Relaxed structures: BaZr0.5Ti0.5O3/Ba0.5Ca0.5Hf0.5Ti0.5O3 on Ba0.5Ca0.5Hf0.5Ti0.5O3(001)

Each layer is strained to the substrate's lattice, and an alloy is one ordered cell. In a superlattice, the layers' middles were held while the interfaces relaxed.

Bulk BaZr0.5Ti0.5O3, strained in its (001) plane, started from a⁻a⁻c⁻ tilts (BaZr0.5Ti0.5O3), relaxed in r2SCAN:
{"group": "I4/m", "cell": {"a": 5.649, "c": 8.328}, "sites": [["Ba", "4d", 0, 0.5, 0.25], ["O", "4e", 0, 0, 0.2561], ["O", "8h", 0.2414, 0.7573, 0.5], ["Ti", "2b", 0, 0, 0.5], ["Zr", "2a", 0, 0, 0]]}

Bulk Ba0.5Ca0.5Hf0.5Ti0.5O3, strained in its (001) plane, started from a⁻a⁻c⁻ tilts (Ba0.5Ca0.5Hf0.5Ti0.5O3), relaxed in r2SCAN:
{"group": "P-1", "cell": {"a": 5.649, "b": 5.649, "c": 8.041, "alpha": 90.04, "beta": 90.04, "gamma": 90.0}, "sites": [["Ba", "2i", 0.0072, 0.4929, 0.25], ["Ca", "2i", 0.4872, 0.0126, 0.75], ["Hf", "1a", 0, 0, 0], ["Hf", "1h", 0.5, 0.5, 0.5], ["O", "2i", 0.0519, 0.0269, 0.7439], ["O", "2i", 0.2231, 0.7376, 0.4994], ["O", "2i", 0.2376, 0.7231, 0.9992], ["O", "2i", 0.2745, 0.2129, 0.4621], ["O", "2i", 0.2871, 0.2255, 0.038], ["O", "2i", 0.4733, 0.448, 0.7562], ["Ti", "1b", 0, 0, 0.5], ["Ti", "1e", 0.5, 0.5, 0]]}

A superlattice of the two layers (18 Ba, 6 Ca, 6 Hf, 72 O, 12 Ti and 6 Zr atoms), relaxed in r2SCAN:
120
Lattice="5.649 0 0 0 5.649 0 0.0135 0.0171 49.184" pbc="T T T"
O 4.171 1.415 -0.005
Ti 2.813 2.796 -0.002
O 4.29 4.103 0.179
O 2.579 2.717 1.967
Ba 2.855 5.613 1.973
O 0.119 0.246 2.058
Ca 0.087 2.703 2.051
O 4.476 4.076 3.735
O 4.156 1.246 4.013
Hf 2.832 2.826 4.021
O 1.509 4.412 4.014
Ti 5.645 5.631 4.013
O 1.188 1.576 4.286
Ba 2.784 0.049 6.027
Ca 5.579 2.901 6.032
O 5.505 5.367 5.98
O 3.121 2.977 6.081
O 1.278 1.628 7.737
Hf 0.005 0.006 8.041
O 4.09 1.348 8.048
Ti 2.829 2.831 8.041
O 1.569 4.313 8.035
O 4.381 4.033 8.346
O 2.537 2.681 10.002
O 0.158 0.301 10.101
Ca 0.077 2.76 10.052
Ba 2.871 5.616 10.052
O 4.455 4.105 11.757
Ti 0.007 0.009 12.062
O 4.172 1.268 12.067
Hf 2.832 2.834 12.062
O 1.491 4.4 12.057
O 1.209 1.562 12.367
O 5.506 5.367 14.023
Ba 2.793 0.052 14.073
Ca 5.586 2.907 14.072
O 3.127 2.986 14.122
O 1.283 1.633 15.786
Hf 0.009 0.009 16.089
O 4.093 1.353 16.093
Ti 2.833 2.835 16.087
O 1.575 4.32 16.078
O 4.386 4.037 16.394
O 2.543 2.694 18.054
Ca 0.078 2.76 18.107
Ba 2.879 5.615 18.105
O 0.151 0.3 18.152
O 4.476 4.087 19.871
Ti 0.016 0.037 20.126
O 4.139 1.25 20.125
Hf 2.819 2.838 20.12
O 1.513 4.436 20.119
O 1.168 1.605 20.4
Ca 5.548 2.969 22.088
O 5.551 5.431 22.079
Ba 2.818 0.042 22.17
O 3.056 2.945 22.18
O 1.58 1.378 24.119
O 4.355 1.603 24.103
O 1.349 4.07 24.088
Zr 0.011 0.027 24.176
Ti 2.849 2.868 24.162
O 4.101 4.324 24.304
O 2.819 2.813 26.209
Ba 0.015 2.85 26.248
O 0.049 0.036 26.31
Ba 2.841 0.027 26.287
O 4.282 1.369 28.344
Zr 2.84 2.844 28.348
O 1.401 4.318 28.349
O 4.314 4.286 28.337
Ti 0.02 0.023 28.354
O 1.366 1.403 28.375
O 0.01 0.013 30.387
Ba 2.84 0.019 30.439
Ba 0.015 2.843 30.436
O 2.844 2.845 30.487
Zr 0.013 0.017 32.525
O 1.471 1.474 32.525
O 4.205 1.474 32.526
Ti 2.838 2.842 32.525
O 1.471 4.209 32.525
O 4.205 4.209 32.526
Ba 2.838 0.017 34.608
Ba 0.013 2.842 34.608
O 2.838 2.842 34.557
O 0.013 0.017 34.659
Ti 0.013 0.017 36.69
O 1.381 1.384 36.69
O 4.295 1.384 36.69
Zr 2.838 2.842 36.69
O 1.381 4.299 36.69
O 4.295 4.299 36.69
O 0.013 0.017 38.722
Ba 2.838 0.017 38.772
Ba 0.013 2.842 38.772
O 2.838 2.842 38.823
O 1.469 1.475 40.848
Zr 0.013 0.017 40.855
O 4.204 1.474 40.856
Ti 2.836 2.84 40.856
O 1.471 4.21 40.854
O 4.205 4.208 40.862
Ba 2.836 0.016 42.936
O 2.827 2.833 42.886
Ba 5.66 2.841 42.938
O 0.024 0.027 42.989
O 4.3 1.39 45.015
Zr 2.837 2.843 45.021
O 1.373 4.293 45.021
O 4.287 4.306 44.984
Ti 5.653 5.66 45.019
O 1.386 1.376 45.055
Ba 2.828 0.02 47.087
Ba 0.013 2.832 47.113
O 5.613 5.627 47.059
O 2.886 2.885 47.15
O 1.434 1.493 49.061
O 1.509 4.246 49.156
Hf 0.02 5.65 49.171
